Relaxed structures: Fm-3m Cu(100) on Immm K2PtS2(011)

10 cells of Cu(100) on 3 of K2PtS2(011), with [021] along [31-1]; the film is strained by +3.5% and −4.0% in the plane and +0.8% along its normal. The learned potential PET-MAD placed the film on the substrate, for up to three pairs of terminations. DFT then relaxed up to 6 Å on each side of the interface, with the rest of the substrate held and the rest of the film rigid, and the same atoms of each slab alone.

The interface (Cu70K24Pt12S24), relaxed in r2SCAN+rVV10:
130
Lattice="-5.4152 -5.8401 0 5.4152 -5.8401 0 0 0 46.08" pbc="T T F"
K -0.001 -10.392 6.586
K -1.806 -4.552 6.586
K 1.804 -4.552 6.586
S -1.809 -7.822 6.952
S 1.802 -7.822 6.952
S -0.004 -1.982 6.952
Pt -3.616 -6.94 8.197
Pt -0.005 -6.94 8.197
Pt 3.605 -6.94 8.197
S -1.809 -6.007 9.422
S 1.801 -6.007 9.422
S -0.004 -0.167 9.422
K -1.806 -9.204 9.954
K 1.804 -9.204 9.954
K -0.001 -3.364 9.954
K -3.61 -6.247 12.074
K 0 -6.247 12.074
K 3.61 -6.247 12.074
S 0 -9.456 12.58
S -1.805 -3.615 12.58
S 1.805 -3.615 12.58
Pt -1.805 -8.528 13.804
Pt 1.805 -8.528 13.804
Pt 0 -2.688 13.804
S -3.61 -7.6 15.027
S 0 -7.6 15.027
S 3.61 -7.6 15.027
K 0 -10.809 15.533
K -1.805 -4.969 15.533
K 1.805 -4.969 15.533
K -1.805 -7.823 17.697
K 1.805 -7.823 17.697
K 0 -1.983 17.697
S -3.61 -5.192 18.203
S 0 -5.192 18.203
S 3.61 -5.192 18.203
Pt 0 -10.104 19.427
Pt -1.805 -4.264 19.427
Pt 1.805 -4.264 19.427
S -1.805 -9.176 20.651
S 1.805 -9.176 20.651
S 0 -3.336 20.651
K -3.61 -6.545 21.157
K 0 -6.545 21.157
K 3.61 -6.545 21.157
K 0.002 -9.472 23.257
K -1.806 -3.621 23.272
K 1.802 -3.643 23.257
S -1.825 -6.73 23.734
S 1.816 -6.758 23.752
S -0.004 -0.891 23.773
Pt -3.614 -5.974 25.128
Pt -0.002 -5.955 25.07
Pt 3.603 -6.002 25.141
K -1.777 -8.508 26.307
K 1.784 -8.518 26.331
K 0.023 -2.66 26.322
S -1.771 -5.203 26.42
S -0.029 -11.138 26.534
S 1.774 -5.33 26.536
Cu 1.007 -6.378 28.793
Cu -1.273 -5.257 28.751
Cu 2.044 -4.065 28.848
Cu -4.441 -6.398 28.889
Cu 4.285 -5.187 28.852
Cu -0.101 -8.685 29.037
Cu -2.307 -7.585 29.042
Cu 3.175 -7.563 29.034
Cu -3.368 -4.024 29.051
Cu -0.121 -2.897 29.109
Cu 0.425 -10.478 30.74
Cu -1.757 -9.348 30.691
Cu 1.519 -8.092 30.723
Cu -0.63 -6.918 30.666
Cu -2.827 -5.811 30.703
Cu 2.613 -5.778 30.666
Cu 0.416 -4.692 30.657
Cu 1.513 -2.316 30.733
Cu -0.633 -1.089 30.732
Cu -1.738 -3.504 30.756
Cu -0.117 -8.711 32.511
Cu -2.264 -7.562 32.511
Cu 3.145 -7.548 32.526
Cu -4.436 -6.393 32.538
Cu 0.982 -6.38 32.521
Cu -1.196 -5.233 32.53
Cu 4.218 -5.214 32.539
Cu 2.043 -4.06 32.517
Cu -3.365 -4.043 32.537
Cu -0.11 -2.893 32.528
Cu 0.431 -10.476 34.339
Cu -1.735 -9.308 34.339
Cu 1.515 -8.14 34.339
Cu -0.652 -6.972 34.339
Cu -2.818 -5.804 34.339
Cu 2.598 -5.804 34.339
Cu 0.432 -4.636 34.339
Cu -1.735 -3.468 34.339
Cu 1.515 -2.3 34.339
Cu -0.651 -1.132 34.339
Cu -0.111 -8.724 36.107
Cu -2.277 -7.556 36.107
Cu 3.138 -7.556 36.107
Cu -4.443 -6.388 36.107
Cu 0.972 -6.388 36.107
Cu -1.194 -5.22 36.107
Cu 4.221 -5.22 36.107
Cu -3.36 -4.052 36.107
Cu 2.055 -4.052 36.107
Cu -0.111 -2.884 36.107
Cu 0.43 -10.479 37.897
Cu -1.736 -9.311 37.897
Cu 1.513 -8.143 37.897
Cu -0.653 -6.975 37.897
Cu -2.819 -5.807 37.897
Cu 2.596 -5.807 37.897
Cu 0.43 -4.639 37.897
Cu -1.736 -3.471 37.897
Cu 1.513 -2.303 37.897
Cu -0.653 -1.135 37.897
Cu -0.11 -8.728 39.63
Cu -2.277 -7.56 39.63
Cu 3.139 -7.56 39.63
Cu -4.443 -6.392 39.63
Cu 0.973 -6.392 39.63
Cu -1.193 -5.224 39.63
Cu 4.222 -5.224 39.63
Cu -3.359 -4.056 39.63
Cu 2.056 -4.056 39.63
Cu -0.11 -2.888 39.63

The strained slab of Fm-3m Cu(100) alone (Cu70), relaxed in r2SCAN+rVV10:
70
Lattice="-5.4152 -5.8401 0 5.4152 -5.8401 0 0 0 24" pbc="T T F"
Cu -0.112 -8.731 6.64
Cu -2.277 -7.562 6.641
Cu 3.137 -7.563 6.641
Cu -4.444 -6.395 6.641
Cu 0.972 -6.394 6.641
Cu -1.193 -5.225 6.641
Cu 4.22 -5.227 6.641
Cu -3.36 -4.058 6.641
Cu 2.054 -4.058 6.641
Cu -0.113 -2.892 6.641
Cu 0.43 -10.482 8.383
Cu -1.736 -9.314 8.383
Cu 1.512 -8.147 8.383
Cu -0.653 -6.978 8.383
Cu -2.819 -5.81 8.383
Cu 2.596 -5.81 8.384
Cu 0.43 -4.642 8.385
Cu -1.736 -3.474 8.385
Cu 1.513 -2.306 8.383
Cu -0.653 -1.138 8.384
Cu -0.112 -8.73 10.196
Cu -2.278 -7.562 10.195
Cu 3.137 -7.562 10.196
Cu -4.444 -6.394 10.195
Cu 0.971 -6.394 10.196
Cu -1.195 -5.226 10.196
Cu 4.221 -5.226 10.196
Cu -3.361 -4.058 10.196
Cu 2.055 -4.058 10.196
Cu -0.112 -2.889 10.196
Cu 0.43 -10.482 12.001
Cu -1.736 -9.314 12.001
Cu 1.513 -8.146 12.001
Cu -0.653 -6.978 12.001
Cu -2.819 -5.81 12.001
Cu 2.596 -5.81 12.001
Cu 0.43 -4.642 12.001
Cu -1.736 -3.474 12.001
Cu 1.513 -2.306 12.001
Cu -0.653 -1.137 12.001
Cu -0.113 -8.73 13.769
Cu -2.279 -7.562 13.769
Cu 3.136 -7.562 13.769
Cu -4.445 -6.394 13.769
Cu 0.97 -6.394 13.769
Cu -1.196 -5.226 13.769
Cu 4.22 -5.226 13.769
Cu -3.362 -4.058 13.769
Cu 2.053 -4.058 13.769
Cu -0.113 -2.889 13.769
Cu 0.429 -10.485 15.559
Cu -1.737 -9.317 15.559
Cu 1.512 -8.149 15.559
Cu -0.654 -6.981 15.559
Cu -2.82 -5.813 15.559
Cu 2.595 -5.813 15.559
Cu 0.429 -4.645 15.559
Cu -1.737 -3.477 15.559
Cu 1.512 -2.309 15.559
Cu -0.654 -1.141 15.559
Cu -0.112 -8.734 17.292
Cu -2.278 -7.566 17.292
Cu 3.137 -7.566 17.292
Cu -4.444 -6.398 17.292
Cu 0.971 -6.398 17.292
Cu -1.195 -5.23 17.292
Cu 4.22 -5.23 17.292
Cu -3.361 -4.062 17.292
Cu 2.054 -4.062 17.292
Cu -0.112 -2.894 17.292
